Relaxed structures: Si0.71875Ge0.28125/Si0.25Ge0.75 on Si(001)

Each layer is strained to the substrate's lattice, and an alloy is one quasirandom cell.

A superlattice of the two layers (Ge49Si47), relaxed in r2SCAN:
96
Lattice="7.682 0 0 0 7.682 0 0 0 33.6963" pbc="T T T"
Si 0.001 0.003 0.74
Ge 3.84 0.026 0.721
Si 3.844 3.815 0.707
Si 7.679 3.838 0.724
Si 1.9 0 2.113
Si 5.783 0.029 2.097
Si 1.922 3.841 2.064
Si 5.759 3.812 2.067
Si 1.917 1.938 3.445
Si 1.92 5.743 3.445
Si 5.766 1.928 3.464
Ge 5.762 5.755 3.455
Si 3.833 1.946 4.807
Si 0.008 1.95 4.814
Si 0.03 5.732 4.828
Si 3.811 5.736 4.821
Ge 0.042 0.002 6.196
Si 3.851 3.843 6.19
Si 7.673 3.839 6.197
Ge 3.799 7.681 6.189
Si 5.762 3.847 7.548
Ge 1.921 3.843 7.599
Si 1.925 7.681 7.648
Ge 5.758 7.677 7.597
Si 1.941 1.91 8.99
Ge 5.74 1.961 8.989
Ge 5.765 5.722 9.013
Si 1.917 5.773 9.013
Ge 0.032 1.926 10.401
Si 3.811 1.951 10.378
Si 3.815 5.732 10.383
Si 0.027 5.756 10.405
Ge 3.834 0.003 11.754
Si 3.822 3.84 11.763
Si 0.017 3.863 11.785
Si 0.007 7.661 11.778
Si 5.781 0.021 13.127
Si 5.758 3.823 13.102
Si 1.923 3.843 13.154
Si 1.901 7.681 13.161
Si 1.917 1.922 14.514
Si 5.764 1.926 14.488
Si 1.918 5.761 14.517
Ge 5.763 5.759 14.5
Si 3.85 1.92 15.851
Si 7.672 1.923 15.855
Si 0.02 5.76 15.886
Si 3.821 5.764 15.877
Ge 3.846 0.004 17.265
Ge 7.677 0.01 17.271
Ge 3.844 3.837 17.262
Ge 7.679 3.831 17.266
Ge 1.924 0.016 18.717
Ge 1.919 3.825 18.713
Ge 5.763 3.859 18.73
Ge 5.759 7.663 18.744
Ge 1.914 5.759 20.142
Ge 1.942 1.924 20.19
Ge 5.74 1.929 20.182
Si 5.767 5.753 20.151
Ge 7.679 1.925 21.634
Si 3.844 1.951 21.601
Ge 3.863 5.727 21.561
Ge 7.658 5.755 21.589
Ge 3.849 0.014 22.966
Si 3.824 3.826 22.992
Si 0.015 3.856 23.022
Si 7.672 7.665 23
Si 1.927 3.848 24.369
Ge 5.753 3.87 24.398
Ge 5.778 7.649 24.421
Ge 1.902 7.674 24.391
Ge 5.763 1.924 25.826
Ge 1.918 1.952 25.803
Ge 1.949 5.729 25.823
Si 5.736 5.754 25.845
Si 3.863 5.756 27.234
Ge 7.66 5.754 27.238
Ge 0 1.928 27.268
Ge 3.84 1.925 27.264
Ge 7.674 3.847 28.711
Ge 3.851 3.878 28.682
Ge 3.846 7.644 28.671
Ge 7.679 7.676 28.701
Ge 1.926 3.848 30.132
Ge 1.931 7.677 30.134
Ge 5.757 3.868 30.167
Ge 5.753 7.657 30.16
Ge 1.95 1.923 31.583
Ge 5.734 1.921 31.599
Ge 1.916 5.761 31.584
Si 5.766 5.763 31.584
Ge 0.006 1.917 33.027
Si 3.836 1.941 33.013
Ge 3.869 5.738 33.001
Ge 7.654 5.766 33.024
